Relaxed structures from a DFT study of interstitial H near the interface of SiO2 on Si(001) (model 2)

They can include metastable forms and reference structures, such as a clean host or a free molecule. Learned potentials proposed many of the starting structures, and made any amorphous part.

A periodic cell (H13O168Si334, charge -1), relaxed in HSE06:
515
Lattice="12.1738 12.1738 0 -12.1738 12.1738 0 0.0833 -0.0539 29.9199" pbc="T T T"
H -0.084 8.121 0.058
H -0.065 20.332 0.089
Si -3.13 6.92 0.236
Si -3.137 19.131 0.307
O 7.843 8.032 0.606
Si -5.157 10.675 0.571
Si 7.035 10.77 0.566
Si 4.13 5.239 0.705
O -4.358 7.865 0.731
Si 4.094 17.435 0.689
Si -11.231 12.583 0.846
Si 0.875 12.58 0.817
Si -2.233 15.238 0.756
O -3.556 5.522 0.928
H -8.557 13.436 1.048
Si -2.114 3.003 1.125
O 3.893 6.79 1.095
Si -1.043 7.749 1.11
O 3.89 18.985 1.095
Si -1.028 19.932 1.13
Si 0.016 4.099 1.248
O -10.118 11.437 1.185
O 1.998 11.438 1.178
Si -1.347 11.684 1.236
H 3.519 13.395 1.158
Si -7.167 13.937 1.239
Si 4.9 13.938 1.245
Si -0.107 16.287 1.178
Si 10.92 11.641 1.288
O -3.636 17.944 1.266
Si 7.313 8.855 1.945
O 2.973 9.103 1.898
O 2.981 21.276 1.923
Si -4.882 8.802 1.989
Si -6.009 12.194 2.241
Si 6.142 12.24 2.233
Si 1.14 2.341 2.315
Si -3.443 4.579 2.261
Si 1.05 14.539 2.254
Si 3.539 7.659 2.429
Si -1.214 9.683 2.44
Si -2.339 13.46 2.353
Si -7.382 15.928 2.404
Si 4.716 15.939 2.385
Si -3.385 16.747 2.375
Si 3.526 19.824 2.446
Si -0.137 6.074 2.485
Si -9.658 10.567 2.488
Si 2.486 10.565 2.464
Si 9.925 13.317 2.506
Si -0.169 18.227 2.49
Si -1.177 21.831 2.493
Si -6.606 7.994 3.547
Si 5.586 8.009 3.52
Si 6.721 16.446 3.549
Si -3.148 9.193 3.632
Si 9.03 9.191 3.635
Si -7.816 11.495 3.635
Si 4.336 11.501 3.616
Si -4.228 12.861 3.624
Si 2.898 15.185 3.649
Si -5.41 16.47 3.609
Si 2.981 3.006 3.679
Si 1.786 6.683 3.712
Si 7.927 12.839 3.654
Si 1.763 18.842 3.704
Si -1.91 5.464 3.842
Si 0.6 10.229 3.821
Si -0.616 14.013 3.81
Si -0.522 1.816 3.889
Si -1.901 17.665 3.922
Si 0.634 22.4 3.852
Si -6.055 6.119 4.917
Si 6.11 6.139 4.929
Si 2.393 4.84 5.049
Si -7.24 9.718 5.041
Si 4.93 9.725 5.019
Si -3.682 11.016 5.008
Si 8.485 10.995 5.027
Si -8.493 13.341 4.987
Si 3.647 13.354 4.953
Si -4.878 14.646 5.015
Si 7.298 14.655 5
Si 2.373 17.009 5.049
Si -2.544 7.36 5.056
Si 0.003 12.14 5.08
Si -2.527 19.565 5.094
Si 0.045 24.284 5.145
Si -1.207 3.658 5.168
Si 1.201 8.44 5.164
Si -1.203 15.828 5.177
Si 1.214 20.599 5.179
Si 4.276 5.495 6.325
Si 5.462 14.008 6.338
Si 4.273 17.646 6.31
Si -4.325 6.707 6.413
Si -0.681 7.89 6.439
Si -9.079 9.093 6.413
Si 3.088 9.102 6.397
Si -5.465 10.374 6.405
Si 6.694 10.364 6.41
Si -1.844 11.547 6.397
Si 10.329 11.543 6.412
Si -10.28 12.741 6.424
Si 1.857 12.749 6.385
Si -6.69 14.002 6.369
Si -3.067 15.206 6.435
Si 9.104 15.211 6.432
Si -4.326 18.893 6.42
Si 0.618 4.273 6.486
Si 0.613 16.438 6.498
Si -0.672 20.087 6.466
Si -6.084 12.186 7.75
Si 6.08 12.194 7.73
Si -7.299 15.84 7.72
Si 4.872 15.832 7.715
Si 3.673 19.442 7.746
Si 1.249 2.402 7.772
Si -3.678 4.877 7.767
Si -0.035 6.091 7.817
Si 3.661 7.284 7.75
Si -4.9 8.539 7.766
Si 7.269 8.54 7.778
Si -1.243 9.737 7.775
Si -9.696 10.922 7.78
Si 2.461 10.935 7.75
Si -2.44 13.368 7.764
Si 9.732 13.371 7.763
Si 1.249 14.57 7.772
Si -3.679 17.051 7.764
Si -0.037 18.265 7.82
Si -1.234 21.922 7.805
Si -0.593 1.781 9.115
Si 3.065 3.042 9.117
Si 1.823 6.722 9.125
Si -6.714 7.919 9.127
Si 5.451 7.925 9.132
Si -3.069 9.124 9.12
Si 9.102 9.128 9.129
Si 0.614 10.338 9.105
Si -7.886 11.571 9.124
Si 4.273 11.579 9.104
Si -4.255 12.759 9.113
Si 7.909 12.762 9.103
Si -0.593 13.952 9.114
Si 3.064 15.207 9.116
Si -5.491 16.428 9.123
Si 6.68 16.424 9.12
Si 1.827 18.889 9.121
Si 0.622 22.52 9.128
Si -1.858 5.463 9.152
Si -1.861 17.637 9.153
Si -1.232 3.601 10.457
Si 2.438 4.879 10.452
Si -6.078 6.101 10.467
Si 6.094 6.104 10.469
Si -2.451 7.321 10.484
Si 1.217 8.544 10.501
Si -7.309 9.756 10.488
Si 4.857 9.767 10.479
Si -3.651 10.947 10.487
Si 8.519 10.954 10.486
Si 0.017 12.135 10.504
Si 12.194 12.145 10.514
Si -8.509 13.38 10.49
Si 3.664 13.377 10.488
Si -4.889 14.566 10.46
Si 7.284 14.565 10.458
Si -1.233 15.774 10.455
Si 2.438 17.047 10.451
Si -2.451 19.494 10.486
Si 1.223 20.711 10.504
Si 0.598 4.253 11.778
Si 4.272 5.484 11.808
Si -4.267 6.73 11.843
Si -0.634 7.944 11.847
Si -5.483 10.369 11.834
Si 6.686 10.375 11.829
Si -3.058 15.133 11.803
Si 9.115 15.133 11.801
Si 0.597 16.424 11.778
Si 4.272 17.656 11.806
Si -4.267 18.906 11.843
Si -0.632 20.115 11.847
Si -9.133 9.188 11.862
Si 3.038 9.193 11.857
Si -1.812 11.502 11.862
Si 10.36 11.508 11.863
Si -10.315 12.746 11.873
Si 1.855 12.74 11.866
Si -6.69 13.965 11.861
Si 5.483 13.964 11.859
Si 1.246 2.448 13.129
Si -3.675 4.821 13.076
Si -0.053 6.072 13.116
Si 3.687 7.34 13.124
Si 1.243 14.616 13.125
Si -3.674 16.996 13.076
Si -0.054 18.243 13.117
Si 3.687 19.509 13.128
Si -4.826 8.603 13.205
Si 7.348 8.607 13.2
Si -2.465 13.308 13.197
Si 9.709 13.312 13.2
Si -7.27 15.833 13.163
Si 4.903 15.831 13.161
Si -1.195 9.724 13.314
Si -9.744 10.947 13.34
Si 2.428 10.947 13.338
Si -6.143 12.125 13.256
Si 6.031 12.128 13.255
Si -1.194 21.9 13.312
Si -0.577 1.797 14.435
Si -1.903 5.419 14.445
Si 1.802 6.74 14.358
Si -0.579 13.965 14.434
Si -1.904 17.592 14.448
Si 1.799 18.912 14.36
Si 3.081 3.042 14.482
Si -6.658 7.96 14.495
Si 5.519 7.961 14.49
Si 3.08 15.212 14.477
Si -5.428 16.435 14.513
Si 6.743 16.434 14.513
Si -4.302 12.687 14.585
Si 7.871 12.689 14.584
Si -3.042 9.166 14.685
Si 9.132 9.168 14.683
Si -7.909 11.499 14.741
Si 4.265 11.5 14.737
Si 0.601 10.348 14.755
Si 0.601 22.523 14.755
Si 2.542 4.986 15.669
Si 2.542 17.155 15.665
Si -1.203 3.598 15.765
Si -5.816 6.202 15.787
Si -2.774 7.11 15.837
Si -4.773 14.609 15.838
Si 7.398 14.609 15.839
Si -1.206 15.766 15.763
Si -5.814 18.377 15.785
Si -2.772 19.286 15.839
Si -8.513 13.462 15.941
Si 3.661 13.46 15.94
Si -0.021 0.15 16
Si 1.164 8.347 15.951
Si -0.024 12.32 16.002
Si 1.16 20.52 15.954
Si -7.315 9.565 16.103
Si 4.864 9.567 16.096
Si -3.687 10.98 16.142
Si 8.488 10.983 16.14
O -4.304 6.654 16.406
O -4.304 18.831 16.406
Si 0.609 4.492 16.93
Si 0.61 16.656 16.923
Si 4.232 6.034 16.991
Si 4.228 18.206 16.992
Si -0.69 7.291 17.09
Si -0.69 19.459 17.097
Si -2.069 12.438 17.232
Si 10.105 12.445 17.224
Si -6.615 14.16 17.174
Si 5.557 14.157 17.177
Si -2.824 14.767 17.173
Si 9.349 14.77 17.169
Si 3.219 8.216 17.261
Si -10.384 13.109 17.328
Si 1.79 13.101 17.326
Si 3.21 20.386 17.27
Si -5.428 9.96 17.53
Si 6.747 9.963 17.528
O -0.062 5.858 17.568
O -0.06 18.023 17.559
O -6.855 15.514 18.04
O 5.315 15.513 18.04
H -10.014 11.987 18.226
H 2.161 11.981 18.225
O -6.179 13.021 18.237
O 5.989 13.02 18.244
Si 1.466 3.025 18.499
O -0.845 8.098 18.481
Si 1.465 15.19 18.493
O -0.836 20.242 18.503
O -3.047 3.354 18.632
O -3.048 15.532 18.632
Si 4.283 4.412 18.666
Si 4.277 16.583 18.664
O 3.022 8.5 18.871
O 2.994 20.661 18.881
O 2.903 3.625 19.001
Si -6.155 11.61 19.006
Si 6.015 11.608 19.01
O 2.899 15.793 19
O 9.938 10.158 19.149
O -2.252 10.159 19.192
Si -4.881 8.4 19.34
Si 7.294 8.402 19.338
O -3.332 7.847 19.403
Si -1.677 11.654 19.396
Si 10.502 11.653 19.38
O -3.33 20.031 19.409
O -5.909 7.136 19.5
O 6.276 7.13 19.493
Si -1.919 8.631 19.535
Si -1.914 20.811 19.534
O -7.635 11.361 19.624
O 4.536 11.355 19.63
O 0.511 2.966 19.806
O 0.504 15.126 19.794
O -0.104 23.867 19.837
O -0.11 11.695 19.852
O 4.898 4.94 20.064
O 4.889 17.114 20.061
O -5.103 11.707 20.236
O 7.068 11.702 20.24
Si -3.258 15.38 20.235
Si 8.915 15.374 20.234
Si 2.955 8.302 20.476
H 7.077 9.223 20.55
O 7.909 14.148 20.51
O -4.273 14.159 20.509
Si 2.942 20.478 20.49
Si 5.406 6.358 20.64
H -5.085 9.223 20.553
O 9.651 12.231 20.632
O -2.525 12.251 20.64
Si 5.392 18.531 20.641
O -9.838 12.183 20.795
O 2.332 12.182 20.801
O -1.838 2.883 20.925
O 1.462 7.856 20.902
O -1.84 15.049 20.924
O 1.45 20.06 20.946
O -3.913 4.486 20.975
O 4.097 7.258 20.982
O -1.177 8.601 20.956
Si 3.653 11.249 20.973
Si -8.514 11.253 20.969
Si -4.051 12.643 21.015
Si 8.129 12.631 21.014
O -3.897 16.67 20.983
O 4.08 19.425 20.987
O -1.185 20.818 20.962
Si -0.26 2.755 21.198
O -8.93 9.717 21.191
O 3.23 9.714 21.192
Si -11.415 12.098 21.159
Si 0.756 12.101 21.172
Si -0.261 14.932 21.192
Si 0.054 7.863 21.7
Si 0.031 20.072 21.725
O 0.185 1.308 21.751
O -0.426 6.331 21.817
O 0.191 13.491 21.76
O -0.459 18.541 21.825
O -5.851 5.977 21.919
O -5.839 18.159 21.921
O -7.626 11.691 22.233
O 4.543 11.684 22.237
O 0.117 3.821 22.33
O 0.634 10.977 22.294
O 0.113 16.023 22.301
Si -4.81 16.954 22.307
Si 7.355 16.95 22.302
O 0.637 23.147 22.281
H -4.238 12.502 22.46
H 7.949 12.492 22.46
O -5.576 15.585 22.732
O 6.6 15.583 22.754
Si -0.149 5.262 22.982
Si -0.171 17.453 22.969
O 0.175 8.597 23.143
O 0.121 20.807 23.174
O -3.908 5.215 23.572
Si 0.072 10.162 23.551
O -3.917 17.373 23.598
Si 0.056 22.381 23.559
O 1.171 5.752 23.745
O -7.172 13.727 23.729
O 5.001 13.712 23.741
O 1.144 17.945 23.738
O -1.453 10.641 23.794
O 10.723 10.747 23.805
Si -7.552 12.166 23.77
Si 4.616 12.151 23.776
O -1.35 5.3 24.044
O -1.365 17.471 24.037
Si -6.029 14.797 24.075
Si 6.119 14.805 24.094
O -9 11.92 24.444
O 3.172 11.894 24.452
Si -2.747 4.793 24.628
O -6.435 11.376 24.609
O 5.732 11.353 24.609
Si -2.745 16.95 24.646
O -2.603 15.338 24.747
O -2.621 3.182 24.754
O 1.001 10.449 24.847
O -3.956 10.588 24.8
O 8.223 10.634 24.791
O -4.8 14.004 24.78
O 7.34 14.04 24.846
O -5.863 8.853 24.945
O 0.988 22.675 24.852
O 3.289 5.211 24.997
O 5.674 6.318 25.026
O 6.371 8.848 25.003
Si -2.43 11.035 25.023
Si 9.739 11.1 25.04
O 3.222 17.387 25.025
O 5.595 18.509 24.965
O -2.472 12.662 25.129
O -6.652 15.887 25.076
O 5.461 15.9 25.066
Si 1.707 5.383 25.207
O 9.667 12.716 25.231
Si 1.641 17.572 25.214
Si -5.446 10.358 25.357
Si 6.747 10.373 25.37
Si -3.298 14.034 25.399
Si 4.783 5.06 25.52
Si -9.776 10.981 25.496
Si 2.397 10.952 25.504
Si 8.841 14.093 25.461
Si 4.729 17.254 25.502
O 1.036 3.963 25.644
O 0.965 16.154 25.645
Si -6.145 7.587 25.888
Si 6.096 7.577 25.943
O -8.863 9.708 25.889
O 3.328 9.694 25.915
O -2.995 5.465 26.082
O -2.967 17.623 26.107
O 1.348 6.6 26.214
O -1.848 10.14 26.235
O 1.272 18.803 26.201
O -1.85 22.37 26.239
O -9.223 14.617 26.593
O 2.905 14.62 26.555
O -4.818 7.236 26.736
Si 1.419 2.899 26.809
O 0.45 13.726 26.838
Si 1.375 15.078 26.797
O -4.753 19.417 26.803
O 0.476 1.559 26.855
O -7.336 7.901 26.93
O 2.116 11.732 26.882
O -10.027 11.751 26.889
O 4.882 7.888 26.96
O -5.535 10.491 26.98
O 6.677 10.556 26.993
O -3.345 14.256 26.987
O 8.783 14.394 27.043
O 4.728 5.078 27.133
O 4.721 17.312 27.115
H -8.527 14.733 27.245
H 3.611 14.793 27.183
Si -3.919 6.019 27.291
Si -8.449 8.999 27.294
Si 3.759 8.981 27.312
Si -3.877 18.167 27.337
O -0.1 8.484 27.48
O -0.159 20.684 27.508
Si 1.136 7.41 27.601
Si -1.025 9.83 27.58
Si 1.085 19.608 27.596
Si -1.043 22.056 27.591
Si -11.259 12.399 27.697
Si 0.881 12.391 27.684
O -4.872 16.96 27.756
O 7.283 16.979 27.768
O -0.192 11.195 27.86
O 2.417 20.476 27.931
O -0.159 23.385 27.872
O 2.464 8.272 27.959
O -6.658 15.04 28.132
O 5.414 15.083 28.104
O 1.186 3.679 28.186
O 1.183 15.866 28.174
Si -6.389 16.639 28.177
Si 5.751 16.674 28.165
O 4.446 10.037 28.34
O -7.763 10.052 28.326
O -3.086 12.009 28.321
O -6.587 12.441 28.329
O 5.492 12.463 28.292
Si -6.327 10.831 28.381
Si 5.847 10.87 28.38
O -3.058 6.581 28.544
O 9.293 12.338 28.536
Si -3.175 13.625 28.453
Si 8.871 13.898 28.563
O -3.039 18.659 28.636
O 0.945 6.263 28.743
O 0.911 18.457 28.73
O -2.116 9.652 28.788
O -2.167 21.977 28.774
Si -6.155 13.816 29.083
Si 5.849 13.843 29.065
O -10.887 12.898 29.193
O 1.277 12.88 29.171
Si 1.326 4.782 29.335
O -4.55 13.93 29.272
O 7.443 13.989 29.303
O -1.918 14.154 29.293
Si 1.284 16.971 29.33
O -2.319 2.658 29.436
Si -2.813 10.955 29.554
Si 9.4 11.1 29.613
O -6.687 17.283 29.617
O 5.461 17.301 29.612
O 2.88 4.719 29.827
O 2.847 16.929 29.813
H -3.016 16.093 29.861
